Relaxed point defects in MoIr2 (Cmcm)

Each is one defect in a periodic cell, named by the atoms that it adds and removes. Nearby atoms may have rearranged, and its site needn't be the most stable one. Unless it was free, the lattice is the bulk crystal's, which may come from another functional.

One Ir vacancy (Ir31Mo16), relaxed in r2SCAN:
47
Lattice="8.293 4.8381 0 -8.293 4.8381 0 0 -4.8381 8.698" pbc="T T T"
Ir -2.724 1.627 1.087
Mo 0.024 1.59 1.087
Mo -4.138 3.992 1.087
Ir 1.407 4.036 1.087
Mo 4.107 3.969 1.087
Ir 6.891 4.046 1.087
Ir -6.849 4.094 1.087
Ir -1.41 4.054 1.087
Mo 0.025 6.421 1.087
Ir -2.754 6.469 1.087
Ir 2.744 6.478 1.087
Mo 0.023 3.24 3.249
Ir 5.535 3.2 3.25
Mo 0.009 -1.593 3.268
Mo -4.146 0.832 3.264
Ir -1.411 0.78 3.266
Ir 1.43 0.813 3.269
Mo 4.108 0.857 3.251
Ir -5.549 3.23 3.261
Ir -2.735 3.197 3.269
Ir 2.755 3.188 3.262
Ir -1.401 5.632 3.261
Ir 1.404 5.622 3.268
Ir -1.406 -0.789 5.435
Ir 1.402 -0.784 5.427
Ir -5.557 1.643 5.427
Ir -2.763 1.627 5.449
Mo -0.01 1.601 5.439
Ir 2.736 1.643 5.446
Ir 5.53 1.627 5.424
Mo -4.154 4.02 5.436
Ir -1.406 4.049 5.438
Mo 4.139 4.02 5.436
Ir 1.402 4.054 5.446
Mo -0.01 6.439 5.434
Ir 2.755 -1.65 7.61
Ir -2.735 -1.641 7.604
Mo 0.023 -1.598 7.623
Ir -6.863 0.813 7.603
Ir -1.401 0.793 7.611
Ir 1.404 0.784 7.605
Mo 4.147 0.832 7.608
Ir 6.882 0.78 7.607
Mo -4.185 0.857 7.621
Ir -2.758 3.2 7.623
Mo 0.009 3.245 7.604
Ir 2.744 3.23 7.612
